Relaxed structures from a DFT study of WO(CH3)F3 adsorbed on W(110)

They can include metastable forms and reference structures, such as a clean host or a free molecule. Learned potentials proposed many of the starting structures, and made any amorphous part.

A slab (CF3H3OW65), relaxed in rev-vdW-DF2 with the first 32 atoms held:
73
Lattice="10.9878 0 0 -3.6626 10.3594 0 0 0 25" pbc="T T F"
W 0 0 6
W 2.747 0 6
W 5.494 0 6
W 8.241 0 6
W -0.916 2.59 6
W 1.831 2.59 6
W 4.578 2.59 6
W 7.325 2.59 6
W -1.831 5.18 6
W 0.916 5.18 6
W 3.663 5.18 6
W 6.41 5.18 6
W -2.747 7.769 6
W 0 7.769 6
W 2.747 7.769 6
W 5.494 7.769 6
W 0.916 1.295 8.243
W 3.663 1.295 8.243
W 6.41 1.295 8.243
W 9.156 1.295 8.243
W 0 3.885 8.243
W 2.747 3.885 8.243
W 5.494 3.885 8.243
W 8.241 3.885 8.243
W -0.916 6.475 8.243
W 1.831 6.475 8.243
W 4.578 6.475 8.243
W 7.325 6.475 8.243
W -1.831 9.064 8.243
W 0.916 9.064 8.243
W 3.663 9.064 8.243
W 6.41 9.064 8.243
W 5.509 0.037 10.446
W 2.755 0.001 10.507
W 1.835 2.593 10.493
W 4.564 2.606 10.48
W 7.327 2.599 10.495
W 10.072 2.581 10.481
W 0.904 5.191 10.503
W 3.637 5.194 10.503
W 6.399 5.181 10.489
W 9.149 5.17 10.48
W -2.733 7.766 10.501
W -0.007 7.763 10.503
W 2.748 7.764 10.482
W 5.494 7.768 10.485
W -3.646 10.346 10.495
W 4.585 10.353 10.482
W 0.851 1.321 12.633
W 6.419 1.303 12.616
W -0.012 3.852 12.641
W 8.214 3.871 12.636
W 4.563 6.482 12.65
W 7.284 6.461 12.634
W 1.019 9.066 12.596
W 3.675 9.075 12.646
W 6.42 9.061 12.641
W 3.633 1.296 12.718
W 9.15 1.284 12.662
W 2.727 3.865 12.654
W 5.465 3.874 12.655
W -0.954 6.403 12.705
W 1.822 6.474 12.822
W -1.833 9.033 12.852
O -0.157 10.049 14.017
H -2.683 9.346 14.691
W 0.054 8.069 14.791
F -0.943 6.327 14.878
F 1.583 6.631 14.949
C -1.92 8.768 15.353
H -2.525 7.978 15.815
F 1.155 8.96 16.046
H -1.682 9.569 16.077

A slab (CF3H3OW65), relaxed in rev-vdW-DF2 with the first 32 atoms held:
73
Lattice="10.9878 0 0 -3.6626 10.3594 0 0 0 25" pbc="T T F"
W 0 0 6
W 2.747 0 6
W 5.494 0 6
W 8.241 0 6
W -0.916 2.59 6
W 1.831 2.59 6
W 4.578 2.59 6
W 7.325 2.59 6
W -1.831 5.18 6
W 0.916 5.18 6
W 3.663 5.18 6
W 6.41 5.18 6
W -2.747 7.769 6
W 0 7.769 6
W 2.747 7.769 6
W 5.494 7.769 6
W 0.916 1.295 8.243
W 3.663 1.295 8.243
W 6.41 1.295 8.243
W 9.156 1.295 8.243
W 0 3.885 8.243
W 2.747 3.885 8.243
W 5.494 3.885 8.243
W 8.241 3.885 8.243
W -0.916 6.475 8.243
W 1.831 6.475 8.243
W 4.578 6.475 8.243
W 7.325 6.475 8.243
W -1.831 9.064 8.243
W 0.916 9.064 8.243
W 3.663 9.064 8.243
W 6.41 9.064 8.243
W 5.476 0.004 10.497
W 8.21 0.022 10.501
W 10.971 0.002 10.481
W -0.914 2.589 10.481
W 1.849 2.576 10.494
W 4.584 2.586 10.507
W 7.315 2.605 10.497
W -1.814 5.178 10.482
W 0.943 5.16 10.496
W 3.682 5.167 10.495
W 6.429 5.207 10.459
W -2.747 7.77 10.493
W 0.007 7.754 10.482
W 2.748 7.768 10.481
W 5.486 7.784 10.481
W -0.935 10.332 10.459
W 0.858 1.279 12.628
W 0.018 3.878 12.645
W 8.298 3.908 12.629
W 1.844 6.459 12.645
W 4.574 6.533 12.628
W 7.346 6.5 12.621
W -1.849 9.036 12.621
W 0.913 9.002 12.629
W 3.588 1.195 12.686
W 9.147 1.307 12.652
W 5.563 3.988 12.687
W -0.9 6.463 12.655
W 3.648 9.069 12.652
W 6.395 9.075 12.653
W 6.405 1.298 12.849
W 2.79 3.854 12.793
O 6.163 1.468 14.849
W 4.663 2.529 14.79
F 3.356 1.015 14.881
F 2.904 3.772 14.885
F 5.656 4.266 14.879
C 4.429 2.701 16.945
H 3.476 2.246 17.247
H 4.441 3.762 17.23
H 5.263 2.175 17.432

A slab (CF3H3OW65), relaxed in rev-vdW-DF2 with the first 32 atoms held:
73
Lattice="10.9878 0 0 -3.6626 10.3594 0 0 0 25" pbc="T T F"
W 0 0 6
W 2.747 0 6
W 5.494 0 6
W 8.241 0 6
W -0.916 2.59 6
W 1.831 2.59 6
W 4.578 2.59 6
W 7.325 2.59 6
W -1.831 5.18 6
W 0.916 5.18 6
W 3.663 5.18 6
W 6.41 5.18 6
W -2.747 7.769 6
W 0 7.769 6
W 2.747 7.769 6
W 5.494 7.769 6
W 0.916 1.295 8.243
W 3.663 1.295 8.243
W 6.41 1.295 8.243
W 9.156 1.295 8.243
W 0 3.885 8.243
W 2.747 3.885 8.243
W 5.494 3.885 8.243
W 8.241 3.885 8.243
W -0.916 6.475 8.243
W 1.831 6.475 8.243
W 4.578 6.475 8.243
W 7.325 6.475 8.243
W -1.831 9.064 8.243
W 0.916 9.064 8.243
W 3.663 9.064 8.243
W 6.41 9.064 8.243
W 5.49 0 10.51
W 8.221 0.01 10.495
W -0.905 2.587 10.482
W 1.855 2.573 10.491
W 4.597 2.578 10.496
W 7.338 2.608 10.463
W -1.829 5.18 10.494
W 0.922 5.17 10.482
W 3.664 5.175 10.482
W 6.406 5.189 10.483
W -0.012 7.754 10.478
W 2.727 7.779 10.495
W 5.47 7.783 10.492
W 8.229 7.77 10.483
W -0.902 10.346 10.494
W -3.661 10.357 10.48
W 0.924 1.287 12.635
W 9.186 1.316 12.623
W 2.756 3.875 12.639
W 5.5 3.933 12.635
W 8.259 3.912 12.628
W 1.826 6.425 12.635
W -0.932 6.452 12.627
W 4.571 6.464 12.635
W -1.884 9.046 12.628
W 6.398 9.072 12.632
W 6.475 1.358 12.722
W 0.016 3.874 12.656
W 7.313 6.483 12.653
W 0.886 8.985 12.726
W 3.651 1.287 12.8
W 3.604 9.084 12.822
H 4.471 8.542 14.541
F 3.721 1.18 14.809
O 6.32 1.52 14.769
F 0.375 8.942 14.838
W 1.987 10.203 14.905
C 3.731 9.065 15.287
H 3.417 8.213 15.911
H 4.416 9.704 15.869
F 1.679 9.994 16.792

A slab (CF3H3OW65), relaxed in rev-vdW-DF2 with the first 32 atoms held:
73
Lattice="10.9878 0 0 -3.6626 10.3594 0 0 0 25" pbc="T T F"
W 0 0 6
W 2.747 0 6
W 5.494 0 6
W 8.241 0 6
W -0.916 2.59 6
W 1.831 2.59 6
W 4.578 2.59 6
W 7.325 2.59 6
W -1.831 5.18 6
W 0.916 5.18 6
W 3.663 5.18 6
W 6.41 5.18 6
W -2.747 7.769 6
W 0 7.769 6
W 2.747 7.769 6
W 5.494 7.769 6
W 0.916 1.295 8.243
W 3.663 1.295 8.243
W 6.41 1.295 8.243
W 9.156 1.295 8.243
W 0 3.885 8.243
W 2.747 3.885 8.243
W 5.494 3.885 8.243
W 8.241 3.885 8.243
W -0.916 6.475 8.243
W 1.831 6.475 8.243
W 4.578 6.475 8.243
W 7.325 6.475 8.243
W -1.831 9.064 8.243
W 0.916 9.064 8.243
W 3.663 9.064 8.243
W 6.41 9.064 8.243
W 5.524 7.796 10.445
W 0.008 0.005 10.495
W 5.493 -0.001 10.485
W 8.233 0.004 10.482
W 1.825 2.579 10.479
W 4.57 2.601 10.501
W 7.307 2.602 10.495
W 10.064 2.587 10.481
W -1.829 5.184 10.493
W 0.93 5.172 10.503
W 3.659 5.171 10.503
W 6.408 5.188 10.506
W -2.727 7.761 10.48
W 0.022 7.751 10.503
W 2.742 7.768 10.483
W -0.911 10.35 10.489
W 0.912 1.265 12.636
W 3.664 1.252 12.635
W 6.402 1.304 12.642
W 8.287 3.832 12.633
W -0.027 3.862 12.641
W 4.546 6.572 12.596
W 0.928 9.053 12.65
W 3.668 9.08 12.646
W 6.415 9.076 12.616
W 9.148 1.285 12.662
W 2.692 3.825 12.704
W -0.927 6.45 12.653
W 7.337 6.448 12.717
W -1.831 9.034 12.655
W 1.835 6.465 12.821
W 5.464 3.872 12.853
O 5.864 5.792 14.018
H 6.042 3.178 14.693
W 3.925 5.334 14.791
F 2.616 3.812 14.876
F 2.059 6.295 14.949
C 5.241 3.704 15.352
H 4.699 2.871 15.815
H 5.916 4.199 16.075
F 4.4 6.663 16.05

A slab (CF3H3OW65), relaxed in rev-vdW-DF2 with the first 32 atoms held:
73
Lattice="10.9878 0 0 -3.6626 10.3594 0 0 0 25" pbc="T T F"
W 0 0 6
W 2.747 0 6
W 5.494 0 6
W 8.241 0 6
W -0.916 2.59 6
W 1.831 2.59 6
W 4.578 2.59 6
W 7.325 2.59 6
W -1.831 5.18 6
W 0.916 5.18 6
W 3.663 5.18 6
W 6.41 5.18 6
W -2.747 7.769 6
W 0 7.769 6
W 2.747 7.769 6
W 5.494 7.769 6
W 0.916 1.295 8.243
W 3.663 1.295 8.243
W 6.41 1.295 8.243
W 9.156 1.295 8.243
W 0 3.885 8.243
W 2.747 3.885 8.243
W 5.494 3.885 8.243
W 8.241 3.885 8.243
W -0.916 6.475 8.243
W 1.831 6.475 8.243
W 4.578 6.475 8.243
W 7.325 6.475 8.243
W -1.831 9.064 8.243
W 0.916 9.064 8.243
W 3.663 9.064 8.243
W 6.41 9.064 8.243
W 5.505 0.014 10.465
W 1.826 2.587 10.484
W 4.572 2.601 10.482
W 7.326 2.579 10.496
W 10.069 2.585 10.489
W 9.126 5.144 10.451
W 0.912 5.181 10.479
W 3.638 5.199 10.49
W 6.406 5.18 10.5
W 0.004 7.784 10.493
W 2.73 7.776 10.498
W 5.501 7.766 10.483
W 8.237 7.773 10.497
W -3.638 10.344 10.509
W -0.902 10.355 10.5
W 4.595 10.355 10.48
W 3.649 1.321 12.632
W 6.42 1.311 12.617
W 0 3.881 12.643
W 2.714 3.89 12.645
W 5.431 3.859 12.626
W -0.892 6.476 12.563
W 4.566 6.47 12.641
W 3.719 9.07 12.622
W 0.913 1.298 12.662
W 9.157 1.309 12.656
W 8.276 3.88 12.698
W 7.273 6.462 12.689
W 6.426 9.036 12.659
W 0.971 9.138 12.713
W 1.828 6.458 12.822
W -1.852 9.066 12.881
F 7.738 5.143 14.329
H 1.813 9.766 14.406
W -0.306 7.561 14.821
F 1.625 6.521 14.908
O -1.686 8.767 14.887
C 1.097 9.162 15.109
H 0.559 9.948 15.662
H 1.848 8.678 15.755
F -0.788 6.218 16.047
